Relaxed structures from a DFT study of a free-standing (11-20) film of 10 cation layers cut from wurtzite (P63mc) GaN; with 1 NH3 taken up on each face per 29 Å² cell

They can include metastable forms, forms that only their symmetry keeps from distorting, and reference structures, such as a clean host or a free molecule. Many lattices were held, and may come from another functional. Learned potentials proposed many of the starting structures, and made any amorphous part.

A film (20 Ga, 6 H and 22 N atoms), relaxed in r2SCAN+rVV10:
48
Lattice="5.1883 0 0 0 5.516 0 0 0 33.2" pbc="T T F"
H 1.955 4.314 7.013
N 1.726 4.655 7.94
H 1.953 0.132 7.979
H 4.994 4.133 8.676
Ga 2.544 3.708 9.351
N 1.963 1.894 9.453
N 4.504 3.681 9.467
Ga 0.157 1.991 9.684
Ga 2.584 0.948 10.98
N 4.538 0.937 11.035
Ga 0.025 4.64 11.049
N 1.964 4.626 11.021
N 1.964 1.85 12.629
Ga 2.595 3.694 12.599
N 4.555 3.692 12.615
Ga 0.015 1.857 12.658
Ga 2.598 0.926 14.208
N 4.553 0.923 14.219
Ga 0.01 4.602 14.217
N 1.963 4.602 14.211
Ga 0.009 1.843 15.811
N 1.961 1.842 15.806
Ga 2.601 3.68 15.799
N 4.556 3.681 15.804
Ga 2.603 0.918 17.388
N 4.555 0.919 17.394
Ga 0.007 4.597 17.401
N 1.962 4.597 17.396
Ga 0.003 1.836 18.991
N 1.959 1.838 18.98
Ga 2.604 3.675 18.983
N 4.557 3.675 18.989
Ga 2.609 0.904 20.541
N 4.558 0.911 20.571
Ga 0.001 4.584 20.601
N 1.961 4.585 20.585
N 1.944 1.823 22.165
Ga 5.178 1.813 22.22
Ga 2.62 3.636 22.151
N 4.558 3.651 22.179
Ga 2.751 0.77 23.515
N 4.558 0.867 23.747
N 1.911 4.595 23.733
Ga 5.139 4.569 23.849
H 2.4 4.144 24.524
H 4.547 2.63 25.221
N 4.32 3.622 25.26
H 4.553 3.962 26.187

A film (20 Ga, 6 H and 22 N atoms), relaxed in r2SCAN+rVV10:
48
Lattice="5.1883 0 0 0 5.516 0 0 0 33.1" pbc="T T F"
H 5.104 0.877 6.977
H 3.627 0.907 7.689
N 4.612 0.705 7.847
H 4.712 4.271 8.62
Ga 0.063 1.762 9.276
N 1.951 1.813 9.356
N 4.537 3.633 9.417
Ga 2.657 3.464 9.635
Ga 2.61 0.918 10.915
N 4.56 0.929 10.944
Ga 0.003 4.621 10.974
N 1.952 4.608 10.974
Ga 0.013 1.836 12.532
N 1.969 1.833 12.553
Ga 2.601 3.668 12.595
N 4.554 3.68 12.556
Ga 2.606 0.924 14.142
N 4.559 0.924 14.139
Ga 0.004 4.602 14.15
N 1.958 4.602 14.158
Ga 0.008 1.841 15.732
N 1.962 1.841 15.737
Ga 2.603 3.677 15.747
N 4.556 3.68 15.74
Ga 2.604 0.919 17.322
N 4.556 0.921 17.324
Ga 0.006 4.599 17.335
N 1.961 4.598 17.335
Ga 0.003 1.837 18.923
N 1.959 1.84 18.914
Ga 2.604 3.676 18.922
N 4.556 3.677 18.925
Ga 2.609 0.906 20.476
N 4.558 0.913 20.504
Ga 0 4.586 20.536
N 1.96 4.587 20.521
N 1.944 1.826 22.099
Ga 2.619 3.639 22.087
N 4.558 3.654 22.115
Ga 5.177 1.816 22.153
Ga 2.751 0.773 23.45
N 4.558 0.871 23.681
N 1.91 4.598 23.668
Ga 5.139 4.573 23.785
H 2.4 4.148 24.46
H 4.548 2.634 25.158
N 4.321 3.627 25.197
H 4.554 3.968 26.123

A film (20 Ga, 6 H and 22 N atoms), relaxed in r2SCAN+rVV10:
48
Lattice="5.1883 0 0 0 5.516 0 0 0 33.1" pbc="T T F"
H 5.087 0.878 6.991
H 3.615 0.907 7.715
N 4.602 0.705 7.866
H 4.706 4.27 8.635
Ga 0.059 1.761 9.293
N 1.947 1.812 9.374
N 4.533 3.632 9.433
Ga 2.654 3.463 9.652
Ga 2.608 0.918 10.933
N 4.557 0.929 10.961
Ga 0 4.62 10.989
N 1.948 4.608 10.991
Ga 0.013 1.836 12.549
N 1.967 1.832 12.572
Ga 2.599 3.667 12.612
N 4.552 3.679 12.57
Ga 2.605 0.924 14.162
N 4.558 0.924 14.156
Ga 0.003 4.602 14.163
N 1.957 4.602 14.175
Ga 0.008 1.84 15.749
N 1.962 1.839 15.759
Ga 2.601 3.675 15.763
N 4.553 3.678 15.752
N 4.554 0.922 17.342
Ga 0.005 4.601 17.338
N 1.957 4.599 17.349
Ga 2.601 0.921 17.352
Ga 0.006 1.837 18.939
N 1.959 1.837 18.945
Ga 2.593 3.675 18.938
N 4.547 3.675 18.926
N 4.555 0.929 20.529
N 1.952 4.598 20.53
Ga 5.187 4.609 20.489
Ga 2.6 0.925 20.552
N 1.955 1.833 22.139
Ga 2.586 3.657 22.111
N 4.535 3.67 22.11
Ga 0.006 1.843 22.168
Ga 0.051 4.814 23.449
N 4.533 0.949 23.727
N 1.93 4.645 23.667
Ga 2.645 1 23.808
H 2.104 4.007 24.466
N 1.999 2.057 25.235
H 1.013 1.855 25.385
H 2.484 1.883 26.109
